Relaxed crystal structures

Fe3Mo2Cl12 (P1), relaxed in r2SCAN+U+rVV10:
{"group": "P1", "cell": {"a": 6.136, "b": 6.15, "c": 11.941, "alpha": 75.24, "beta": 75.15, "gamma": 60.63}, "sites": [["Fe", "1a", 0, 0, 0], ["Fe", "1a", 0.2466, 0.2482, 0.2538], ["Fe", "1a", 0.5799, 0.582, 0.2537], ["Mo", "1a", 0.7372, 0.7405, 0.7795], ["Mo", "1a", 0.8292, 0.8331, 0.5037], ["Cl", "1a", 0.0396, 0.3677, 0.8898], ["Cl", "1a", 0.0961, 0.7876, 0.6368], ["Cl", "1a", 0.2161, 0.523, 0.3883], ["Cl", "1a", 0.2799, 0.9541, 0.1417], ["Cl", "1a", 0.3651, 0.6974, 0.8925], ["Cl", "1a", 0.4785, 0.0971, 0.6374], ["Cl", "1a", 0.5203, 0.8721, 0.3865], ["Cl", "1a", 0.6164, 0.2872, 0.1396], ["Cl", "1a", 0.6947, 0.039, 0.8946], ["Cl", "1a", 0.7796, 0.481, 0.6367], ["Cl", "1a", 0.8683, 0.2198, 0.3872], ["Cl", "1a", 0.9496, 0.6201, 0.1411]]}

FeMoCl6 (R-3), relaxed in r2SCAN+U+rVV10:
{"group": "R-3", "cell": {"a": 6.02, "c": 16.546}, "sites": [["Fe", "3a", 0, 0, 0], ["Mo", "3b", 0, 0, 0.5], ["Cl", "18f", 0.3286, 0.0007, 0.0821]]}

FeWCl6 (C2/c), relaxed in r2SCAN+U+rVV10:
{"group": "C2/c", "cell": {"a": 6.288, "b": 10.67, "c": 11.513, "beta": 90.69}, "sites": [["Fe", "4e", 0, 0.0041, 0.25], ["W", "4e", 0, 0.6631, 0.25], ["Cl", "8f", 0.1441, 0.1709, 0.8694], ["Cl", "8f", 0.1686, 0.486, 0.871], ["Cl", "8f", 0.1826, 0.1593, 0.3689]]}

FeWCl6 (P1), relaxed in r2SCAN+U+rVV10:
{"group": "P1", "cell": {"a": 6.108, "b": 6.144, "c": 6.225, "alpha": 61.12, "beta": 81.09, "gamma": 72.12}, "sites": [["Fe", "1a", 0, 0, 0], ["W", "1a", 0.0024, 0.6617, 0.6545], ["Cl", "1a", 0.2384, 0.8955, 0.6774], ["Cl", "1a", 0.2387, 0.6015, 0.3387], ["Cl", "1a", 0.2397, 0.2617, 0.969], ["Cl", "1a", 0.7597, 0.417, 0.6797], ["Cl", "1a", 0.7642, 0.0462, 0.3383], ["Cl", "1a", 0.7683, 0.7528, 0.9705]]}
